Relaxed point defects in Hf3ZrO8 (P-1)

Each is one defect in a periodic cell, named by the atoms that it adds and removes. Nearby atoms may have rearranged, and its site needn't be the most stable one. Unless it was free, the lattice is the bulk crystal's, which may come from another functional.

One O vacancy (Hf24O63Zr8), relaxed in r2SCAN:
95
Lattice="1.7794 10.4583 -0.0022 -9.3587 5.2644 0.0025 -2.6511 -15.6782 10.3884" pbc="T T T"
Hf -0.439 4.145 0.222
Hf -5.56 4.162 0.225
Hf -4.673 9.39 0.218
Hf 0.451 9.369 0.211
O -2.069 0.817 0.877
O -1.179 6.046 0.875
O -6.303 6.067 0.874
O -5.414 11.295 0.871
O -7.785 12.985 1.249
O -4.438 2.512 1.26
O -3.995 5.137 1.34
O -9.121 5.152 1.335
O -3.547 7.743 1.256
O -8.675 7.755 1.276
O -8.226 10.38 1.336
O -3.102 10.368 1.335
O -6.735 3.447 1.739
O -1.604 3.431 1.749
O -5.844 8.679 1.734
O -0.72 8.659 1.73
Hf -6.011 1.544 2.383
Hf -0.895 1.522 2.38
Hf -5.12 6.775 2.383
Hf 0.005 6.753 2.38
Zr -4.228 -1.509 2.82
Zr -8.467 3.737 2.82
Zr -3.344 3.725 2.824
Zr -7.567 8.967 2.826
O -3.498 -3.432 3.467
O -7.736 1.815 3.469
O -2.61 1.799 3.47
O -6.841 7.047 3.464
O -1.13 -5.112 3.859
O -5.816 -2.487 3.947
O -0.695 -2.506 3.944
O -5.367 0.137 3.866
O -0.25 0.117 3.859
O -4.933 2.743 3.946
O -4.484 5.37 3.867
O 0.225 2.713 4.006
O -8.164 -0.781 4.337
O -3.05 -0.808 4.344
O -7.294 4.438 4.347
O -2.175 4.423 4.348
Hf -4.676 -4.123 4.984
Hf -8.912 1.117 4.978
Hf -3.789 1.107 4.983
Hf -8.033 6.348 4.977
Hf -2.22 -6.325 5.421
Hf -6.442 -1.064 5.418
Hf -1.324 -1.079 5.415
Hf -5.559 4.169 5.417
O -8.084 -4.379 6.061
O -2.951 -4.394 6.064
O -7.188 0.84 6.063
O -2.063 0.822 6.053
O -5.758 -5.322 6.533
O -5.303 -2.697 6.456
O -9.994 -0.134 6.528
O -4.865 -0.094 6.534
O -9.539 2.539 6.457
O -4.413 2.532 6.452
O -9.086 5.18 6.533
O -3.373 -7.008 6.929
O -7.637 -1.769 6.917
O -2.494 -1.774 6.934
O -6.738 3.469 6.928
Zr -2.641 -8.934 7.562
Zr -6.89 -3.683 7.574
Zr -1.772 -3.702 7.577
Zr -6.001 1.553 7.578
Hf -10.235 -6.715 8.023
Hf -5.1 -6.736 8.02
Hf -9.335 -1.479 8.03
Hf -4.218 -1.498 8.018
O -9.51 -8.615 8.669
O -4.387 -8.611 8.679
O -8.619 -3.387 8.661
O -3.49 -3.396 8.67
O -2.445 -12.946 9.149
O -1.993 -10.35 9.067
O -7.123 -10.322 9.065
O -6.691 -7.693 9.137
O -1.551 -7.716 9.118
O -6.23 -5.093 9.064
O -1.107 -5.107 9.063
O -5.793 -2.466 9.139
O -4.813 -11.248 9.528
O -9.043 -6.006 9.522
O -3.917 -6.011 9.519
O -8.16 -0.774 9.535
Hf -10.679 -9.325 10.189
Hf -5.549 -9.341 10.175
Hf -9.789 -4.104 10.175
Hf -4.667 -4.115 10.178
